Relaxed surfaces of TlIn2O6H3 (Pnma)

Miller indices refer to the conventional cell with roughly a = 10.6 Å, b = 10.0 Å, c = 4.8 Å. A slab's termination, or an adsorbate's site, needn't be the most stable one. Unless it was free, the lattice is the bulk crystal's, which may come from another functional.

A (100) slab (12 H, 8 In, 24 O and 4 Tl atoms), relaxed in r2SCAN+rVV10:
48
Lattice="4.7895 0 0 0 9.9843 0 0 0 23.722" pbc="T T F"
O 1.725 0.763 7.07
O 1.725 4.23 7.07
O 1.707 7.488 7.16
H 0.797 0.782 7.408
H 0.797 4.21 7.408
H 0.75 7.488 7.391
Tl 2.783 2.496 8.037
In 2.737 5.831 8.068
In 2.737 9.146 8.068
O 4.044 7.488 8.4
O 4.113 0.758 8.46
O 4.113 4.234 8.46
O 1.6 2.496 9.923
O 1.672 5.751 9.891
O 1.672 9.226 9.891
In 0.346 0.842 10.346
In 0.346 4.15 10.346
Tl 0.395 7.488 10.295
H 2.922 2.496 10.808
H 2.953 5.779 10.854
H 2.953 9.198 10.854
O 3.88 2.496 11.133
O 3.89 5.768 11.22
O 3.89 9.209 11.22
O 0.899 0.776 12.502
O 0.899 4.217 12.502
O 0.91 7.488 12.589
H 1.837 0.787 12.868
H 1.837 4.206 12.868
H 1.868 7.488 12.914
Tl 4.395 2.496 13.427
In 4.444 5.834 13.376
In 4.444 9.142 13.376
O 3.117 0.759 13.831
O 3.117 4.233 13.831
O 3.189 7.488 13.799
O 0.746 2.496 15.322
O 0.676 5.75 15.262
O 0.676 9.227 15.262
In 2.053 0.838 15.654
In 2.053 4.154 15.654
Tl 2.006 7.488 15.685
H 4.039 2.496 16.331
H 3.993 5.774 16.314
H 3.993 9.202 16.314
O 3.083 2.496 16.562
O 3.065 5.755 16.652
O 3.065 9.222 16.652

A (100) slab (24 H, 16 In, 48 O and 8 Tl atoms), relaxed in r2SCAN+rVV10 with the first 54 atoms held:
96
Lattice="4.7895 0 0 0 9.9843 0 0 0 34.3474" pbc="T T F"
O 3.905 2.496 11.151
O 3.903 5.773 11.209
O 3.903 9.203 11.209
O 0.887 0.781 12.513
O 0.887 4.211 12.513
O 0.884 7.488 12.571
H 1.808 0.788 12.899
H 1.808 4.204 12.899
H 1.83 7.488 12.894
In 4.408 5.824 13.35
In 4.408 9.152 13.35
Tl 4.356 2.496 13.418
O 3.183 7.488 13.795
O 3.112 0.767 13.859
O 3.112 4.226 13.859
O 0.788 2.496 15.239
O 0.717 5.759 15.175
O 0.717 9.218 15.175
Tl 1.961 7.488 15.616
In 2.013 0.832 15.685
In 2.013 4.16 15.685
H 4.224 2.496 16.141
H 4.203 5.78 16.136
H 4.203 9.196 16.136
O 3.279 2.496 16.463
O 3.282 5.773 16.522
O 3.282 9.203 16.522
O 1.508 0.781 17.825
O 1.508 4.211 17.825
O 1.51 7.488 17.884
H 0.587 0.788 18.212
H 0.587 4.204 18.212
H 0.565 7.488 18.207
Tl 2.829 2.496 18.731
In 2.776 5.824 18.662
In 2.776 9.152 18.662
O 4.001 7.488 19.108
O 4.073 0.767 19.172
O 4.073 4.226 19.172
O 1.678 5.759 20.488
O 1.678 9.218 20.488
O 1.606 2.496 20.552
Tl 0.434 7.488 20.929
In 0.382 0.832 20.998
In 0.382 4.16 20.998
H 2.982 5.78 21.448
H 2.982 9.196 21.448
H 2.96 2.496 21.454
O 3.905 2.496 21.776
O 3.903 5.773 21.835
O 3.903 9.203 21.835
O 0.887 0.781 23.138
O 0.887 4.211 23.138
O 0.884 7.488 23.197
O 1.753 0.765 7.07
O 1.753 4.227 7.07
O 1.736 7.488 7.158
H 0.826 0.784 7.411
H 0.826 4.208 7.411
H 0.779 7.488 7.389
Tl 2.813 2.496 8.041
In 2.765 5.829 8.066
In 2.765 9.148 8.066
O 4.071 7.488 8.394
O 4.141 0.759 8.467
O 4.141 4.234 8.467
O 1.628 2.496 9.928
O 1.694 5.749 9.885
O 1.694 9.228 9.885
Tl 0.419 7.488 10.286
In 0.373 0.844 10.355
In 0.373 4.148 10.355
H 2.95 2.496 10.815
H 2.967 5.778 10.836
H 2.967 9.199 10.836
H 1.823 0.786 23.511
H 1.823 4.206 23.511
H 1.839 7.488 23.532
In 4.416 5.836 23.992
In 4.416 9.141 23.992
Tl 4.37 2.496 24.061
O 3.162 7.488 24.42
O 3.095 0.756 24.462
O 3.095 4.236 24.462
O 0.648 5.751 25.881
O 0.648 9.226 25.881
O 0.718 2.496 25.954
In 2.025 0.837 26.282
In 2.025 4.156 26.282
Tl 1.977 7.488 26.306
H 3.963 5.776 26.937
H 3.963 9.2 26.937
H 4.01 2.496 26.959
O 3.054 2.496 27.189
O 3.037 5.757 27.277
O 3.037 9.22 27.277
